Relaxed surfaces of Ti3Si2N6 (R-3m)

Miller indices refer to the conventional cell with roughly a = 3.0 Å, c = 43.8 Å. A slab's termination, or an adsorbate's site, needn't be the most stable one. Unless it was free, the lattice is the bulk crystal's, which may come from another functional.

A (0001) slab (6 N, 2 Si and 3 Ti atoms), relaxed in RPBE:
11
Lattice="2.9521 0 0 -1.476 2.5566 0 0 0 26.4403" pbc="T T F"
N 0 0 7.3
Si 0 1.704 7.812
N 0 1.704 9.569
Ti 1.476 0.852 10.703
N 0 0 11.964
Ti 0 1.704 13.22
N 1.476 0.852 14.476
Ti 0 0 15.737
N 0 1.704 16.871
Si 0 1.704 18.628
N 1.476 0.852 19.141

A (0001) slab with O added as an adsorbate (18 N, 1 O, 6 Si and 9 Ti atoms), relaxed in RPBE with the first 21 atoms held:
34
Lattice="0 5.1131 0 -4.4281 2.5566 0 0 0 26.4403" pbc="T T F"
N 0 0 6.05
N -1.476 2.557 6.05
N -2.952 5.113 6.05
Si -2.952 1.704 6.562
Si 0 1.704 6.562
Si -1.476 4.261 6.562
N -2.952 1.704 8.319
N 0 1.704 8.319
N -1.476 4.261 8.319
Ti -1.476 0.852 9.453
Ti -2.952 3.409 9.453
Ti 0 3.409 9.453
N 0 0 10.714
N -1.476 2.557 10.714
N -2.952 5.113 10.714
Ti -2.952 1.704 11.97
Ti 0 1.704 11.97
Ti -1.476 4.261 11.97
N -1.476 0.852 13.226
N -2.952 3.409 13.226
N 0 3.409 13.226
Ti 0 0.025 14.584
Ti -1.455 2.544 14.584
Ti -2.973 5.101 14.584
N 0 1.704 15.466
N -2.952 1.704 15.652
N -1.476 4.261 15.652
Si -2.952 1.704 17.495
Si -1.476 4.261 17.495
N -2.945 3.404 17.945
N 0 3.417 17.945
N -1.483 5.961 17.945
Si 0 1.704 18.615
O 0 1.704 20.193

A (0001) slab (18 N, 6 Si and 9 Ti atoms), relaxed in RPBE with the first 21 atoms held:
33
Lattice="0 5.1131 0 -4.4281 2.5566 0 0 0 26.4403" pbc="T T F"
N 0 0 6.05
N -1.476 2.557 6.05
N -2.952 5.113 6.05
Si -2.952 1.704 6.562
Si 0 1.704 6.562
Si -1.476 4.261 6.562
N -2.952 1.704 8.319
N 0 1.704 8.319
N -1.476 4.261 8.319
Ti -1.476 0.852 9.453
Ti -2.952 3.409 9.453
Ti 0 3.409 9.453
N 0 0 10.714
N -1.476 2.557 10.714
N -2.952 5.113 10.714
Ti -2.952 1.704 11.97
Ti 0 1.704 11.97
Ti -1.476 4.261 11.97
N -1.476 0.852 13.226
N -2.952 3.409 13.226
N 0 3.409 13.226
Ti 0 0 14.489
Ti -1.476 2.557 14.489
Ti -2.952 5.113 14.489
N -2.952 1.704 15.622
N 0 1.704 15.623
N -1.476 4.261 15.622
Si -2.952 1.704 17.381
Si 0 1.704 17.381
Si -1.476 4.261 17.381
N -1.476 0.852 17.893
N -2.952 3.409 17.893
N 0 3.409 17.893

A (0001) slab with H2O added as an adsorbate (2 H, 18 N, 1 O, 6 Si and 9 Ti atoms), relaxed in RPBE with the first 21 atoms held:
36
Lattice="0 5.1131 0 -4.4281 2.5566 0 0 0 26.4403" pbc="T T F"
N 0 0 6.05
N -1.476 2.557 6.05
N -2.952 5.113 6.05
Si -2.952 1.704 6.562
Si 0 1.704 6.562
Si -1.476 4.261 6.562
N -2.952 1.704 8.319
N 0 1.704 8.319
N -1.476 4.261 8.319
Ti -1.476 0.852 9.453
Ti -2.952 3.409 9.453
Ti 0 3.409 9.453
N 0 0 10.714
N -1.476 2.557 10.714
N -2.952 5.113 10.714
Ti -2.952 1.704 11.97
Ti 0 1.704 11.97
Ti -1.476 4.261 11.97
N -1.476 0.852 13.226
N -2.952 3.409 13.226
N 0 3.409 13.226
Ti 0 0 14.488
Ti -1.476 2.556 14.488
Ti -2.952 5.114 14.489
N -2.952 1.705 15.624
N -4.427 4.261 15.621
N -1.477 4.261 15.622
Si -0.001 1.705 17.379
Si -1.476 4.261 17.379
Si -2.952 6.817 17.383
N -1.475 0.852 17.89
N -2.952 3.41 17.896
N -0.001 3.408 17.89
H -3.007 3.032 21.116
O -2.85 2.252 21.672
H -3.651 2.198 22.217
